Relaxed structures: Fm-3m LaN(100) on P-3m1 La2O3(01-11)

6 cells of LaN(100) on 3 of La2O3(01-11), with [01-1] along [1-213]; the film is strained by +1.7% and −4.0% in the plane and +1.0% along its normal. The learned potential PET-MAD placed the film on the substrate, for up to three pairs of terminations. DFT then relaxed up to 6 Å on each side of the interface, with the rest of the substrate held and the rest of the film rigid, and the same atoms of each slab alone.

The interface (96 La, 54 N and 63 O atoms), relaxed in r2SCAN+rVV10:
213
Lattice="-1.9621 6.9629 0 -11.7723 0 0 0 0 56" pbc="T T F"
O -9.812 5.966 6.669
O -5.888 5.966 6.669
O -1.964 5.966 6.669
La -11.777 4.836 7.254
La -7.853 4.836 7.254
La -3.929 4.836 7.254
O -9.805 2.831 7.679
O -5.881 2.831 7.679
O -1.957 2.831 7.679
La -11.774 1.047 7.813
La -7.85 1.047 7.813
La -3.926 1.047 7.813
O -11.772 6.905 8.459
O -7.848 6.905 8.459
O -3.924 6.905 8.459
O -11.771 4.345 9.527
O -7.847 4.345 9.527
O -3.923 4.345 9.527
La -9.811 3.181 10.15
La -5.887 3.181 10.15
La -1.963 3.181 10.15
O -11.774 1.306 10.359
O -7.85 1.306 10.359
O -3.925 1.306 10.359
La -11.772 6.434 10.741
La -7.848 6.434 10.741
La -3.924 6.434 10.741
O -9.808 5.313 11.383
O -5.884 5.313 11.383
O -1.96 5.313 11.383
O -9.81 2.653 12.477
O -5.886 2.653 12.477
O -1.962 2.653 12.477
La -11.772 1.525 13.144
La -7.848 1.525 13.144
La -3.924 1.525 13.144
O -11.772 6.634 13.405
O -7.848 6.634 13.405
O -3.924 6.634 13.405
La -9.81 4.781 13.667
La -5.886 4.781 13.667
La -1.962 4.781 13.667
O -11.772 3.653 14.334
O -7.848 3.653 14.334
O -3.924 3.653 14.334
O -11.772 0.994 15.443
O -7.848 0.994 15.443
O -3.924 0.994 15.443
La -11.772 6.83 16.11
La -7.848 6.83 16.11
La -3.924 6.83 16.11
O -9.81 4.976 16.372
O -5.886 4.976 16.372
O -1.962 4.976 16.372
La -11.772 3.122 16.633
La -7.848 3.122 16.633
La -3.924 3.122 16.633
O -9.81 1.995 17.3
O -5.886 1.995 17.3
O -1.962 1.995 17.3
O -11.772 6.298 18.409
O -7.848 6.298 18.409
O -3.924 6.298 18.409
La -9.81 5.171 19.077
La -5.886 5.171 19.077
La -1.962 5.171 19.077
O -11.772 3.317 19.338
O -7.848 3.317 19.338
O -3.924 3.317 19.338
La -9.81 1.463 19.599
La -5.886 1.463 19.599
La -1.962 1.463 19.599
O -11.772 0.336 20.266
O -7.848 0.336 20.266
O -3.924 0.336 20.266
O -9.805 4.628 21.379
O -5.913 4.62 21.361
O -1.949 4.624 21.378
La -3.942 3.511 22.034
La -11.767 3.513 22.051
La -7.844 3.469 22.054
O -5.859 1.586 22.293
O -9.816 1.625 22.358
O -1.952 1.694 22.393
La -9.768 6.743 22.577
La -1.97 6.75 22.584
La -5.928 6.769 22.57
O -3.963 5.637 23.19
O -11.742 5.645 23.308
O -7.845 5.575 23.256
O -7.796 2.78 24.287
O -11.685 2.949 24.326
O -3.939 2.989 24.296
La -9.812 1.653 24.938
La -2.004 1.961 24.953
O -0.225 0.19 25.077
La -5.865 1.842 25.106
O -3.985 0.128 25.299
O -9.768 6.835 25.397
La -3.843 5.257 25.498
La -11.526 4.915 25.567
La -7.753 5.034 25.576
O -9.63 3.665 26.11
O -5.78 3.959 26.076
O -1.863 4.09 26.093
La -4.221 0.49 28.283
La -9.839 6.57 28.275
La -0.717 1.87 28.395
La -8.993 3.007 28.4
La -5.321 3.92 28.447
N -7.719 5.173 28.357
La -1.704 5.315 28.431
N -4.078 6.103 28.354
N -10.223 0.561 28.454
N -6.625 1.64 28.467
N -3.12 2.578 28.597
N -11.366 4.03 28.578
N -0.729 1.73 30.816
N -9.884 6.438 30.944
N -4.345 0.485 30.991
La -10.206 0.626 30.988
La -6.621 1.72 30.998
N -8.952 2.902 30.963
La -3.021 2.876 31.001
N -5.341 4.048 31.023
La -11.2 4.129 31.002
La -7.606 5.245 30.981
N -1.77 5.206 30.964
La -4.028 6.37 30.991
N -10.231 0.576 33.686
La -4.345 0.576 33.686
N -6.633 1.736 33.686
La -0.747 1.736 33.686
La -8.923 2.897 33.686
N -3.036 2.897 33.686
N -11.212 4.057 33.686
La -5.325 4.057 33.686
N -7.615 5.218 33.686
La -1.728 5.218 33.686
La -9.904 6.378 33.686
N -4.018 6.378 33.686
La -10.231 0.576 36.357
N -4.345 0.576 36.357
La -6.633 1.736 36.357
N -0.747 1.736 36.357
N -8.923 2.897 36.357
La -3.036 2.897 36.357
La -11.212 4.057 36.357
N -5.325 4.057 36.357
La -7.615 5.218 36.357
N -1.728 5.218 36.357
N -9.904 6.378 36.357
La -4.018 6.378 36.357
N -10.231 0.576 39.029
La -4.345 0.576 39.029
N -6.633 1.736 39.029
La -0.747 1.736 39.029
La -8.923 2.897 39.029
N -3.036 2.897 39.029
N -11.212 4.057 39.029
La -5.325 4.057 39.029
N -7.615 5.218 39.029
La -1.728 5.218 39.029
La -9.904 6.378 39.029
N -4.018 6.378 39.029
La -10.231 0.576 41.701
N -4.345 0.576 41.701
La -6.633 1.736 41.701
N -0.747 1.736 41.701
N -8.923 2.897 41.701
La -3.036 2.897 41.701
La -11.212 4.057 41.701
N -5.325 4.057 41.701
La -7.615 5.218 41.701
N -1.728 5.218 41.701
N -9.904 6.378 41.701
La -4.018 6.378 41.701
N -10.231 0.576 44.373
La -4.345 0.576 44.373
N -6.633 1.736 44.373
La -0.747 1.736 44.373
La -8.923 2.897 44.373
N -3.036 2.897 44.373
N -11.212 4.057 44.373
La -5.325 4.057 44.373
N -7.615 5.218 44.373
La -1.728 5.218 44.373
La -9.904 6.378 44.373
N -4.018 6.378 44.373
La -10.232 0.575 46.983
La -6.635 1.735 46.983
La -3.038 2.896 46.983
La -11.213 4.056 46.983
La -7.616 5.216 46.983
La -4.019 6.377 46.983
N -4.342 0.578 47.069
N -0.745 1.739 47.069
N -8.92 2.899 47.069
N -5.323 4.06 47.069
N -1.726 5.22 47.069
N -9.901 6.381 47.069
N -10.23 0.564 49.434
N -6.633 1.725 49.434
N -3.036 2.885 49.434
N -11.211 4.046 49.434
N -7.614 5.206 49.434
N -4.017 6.367 49.434
La -4.343 0.575 49.536
La -0.746 1.736 49.536
La -8.921 2.896 49.536
La -5.324 4.057 49.536
La -1.727 5.217 49.536
La -9.903 6.378 49.536

The strained slab of Fm-3m LaN(100) alone (54 La and 54 N atoms), relaxed in r2SCAN+rVV10:
108
Lattice="-1.9621 6.9629 0 -11.7723 0 0 0 0 34.56" pbc="T T F"
La -4.313 0.643 6.644
La -0.716 1.804 6.644
La -8.891 2.965 6.644
La -5.294 4.125 6.644
La -1.697 5.286 6.644
La -9.872 6.446 6.644
N -10.299 0.455 6.809
N -6.702 1.615 6.809
N -3.105 2.776 6.809
N -11.28 3.936 6.809
N -7.683 5.097 6.809
N -4.086 6.257 6.809
N -4.334 0.609 9.125
N -0.737 1.769 9.125
N -8.912 2.93 9.125
N -5.316 4.09 9.125
N -1.718 5.251 9.125
N -9.894 6.411 9.125
La -10.226 0.6 9.227
La -6.629 1.761 9.227
La -3.032 2.921 9.227
La -11.207 4.082 9.227
La -7.61 5.242 9.227
La -4.013 6.403 9.227
N -10.23 0.589 11.937
La -4.344 0.589 11.937
N -6.633 1.75 11.937
La -0.747 1.75 11.937
La -8.922 2.91 11.937
N -3.036 2.91 11.937
N -11.211 4.071 11.937
La -5.325 4.071 11.937
N -7.614 5.231 11.937
La -1.728 5.231 11.937
La -9.903 6.392 11.937
N -4.017 6.392 11.937
La -10.23 0.589 14.609
N -4.344 0.589 14.609
La -6.633 1.75 14.609
N -0.747 1.75 14.609
N -8.922 2.91 14.609
La -3.036 2.91 14.609
La -11.211 4.071 14.609
N -5.325 4.071 14.609
La -7.614 5.231 14.609
N -1.728 5.231 14.609
N -9.903 6.392 14.609
La -4.017 6.392 14.609
N -10.23 0.589 17.281
La -4.344 0.589 17.281
N -6.633 1.75 17.281
La -0.747 1.75 17.281
La -8.922 2.91 17.281
N -3.036 2.91 17.281
N -11.211 4.071 17.281
La -5.325 4.071 17.281
N -7.614 5.231 17.281
La -1.728 5.231 17.281
La -9.903 6.392 17.281
N -4.017 6.392 17.281
La -10.23 0.589 19.952
N -4.344 0.589 19.952
La -6.633 1.75 19.952
N -0.747 1.75 19.952
N -8.922 2.91 19.952
La -3.036 2.91 19.952
La -11.211 4.071 19.952
N -5.325 4.071 19.952
La -7.614 5.231 19.952
N -1.728 5.231 19.952
N -9.903 6.392 19.952
La -4.017 6.392 19.952
N -10.23 0.589 22.624
La -4.344 0.589 22.624
N -6.633 1.75 22.624
La -0.747 1.75 22.624
La -8.922 2.91 22.624
N -3.036 2.91 22.624
N -11.211 4.071 22.624
La -5.325 4.071 22.624
N -7.614 5.231 22.624
La -1.728 5.231 22.624
La -9.903 6.392 22.624
N -4.017 6.392 22.624
La -10.232 0.588 25.235
La -6.635 1.749 25.235
La -3.038 2.909 25.235
La -11.213 4.07 25.235
La -7.616 5.23 25.235
La -4.019 6.391 25.235
N -4.342 0.592 25.321
N -0.745 1.752 25.321
N -8.92 2.913 25.321
N -5.323 4.073 25.321
N -1.726 5.234 25.321
N -9.901 6.394 25.321
N -10.23 0.578 27.686
N -6.633 1.738 27.686
N -3.035 2.899 27.686
N -11.211 4.059 27.686
N -7.614 5.22 27.686
N -4.016 6.38 27.686
La -4.343 0.589 27.788
La -0.746 1.749 27.788
La -8.921 2.91 27.788
La -5.324 4.07 27.788
La -1.727 5.231 27.788
La -9.902 6.391 27.788
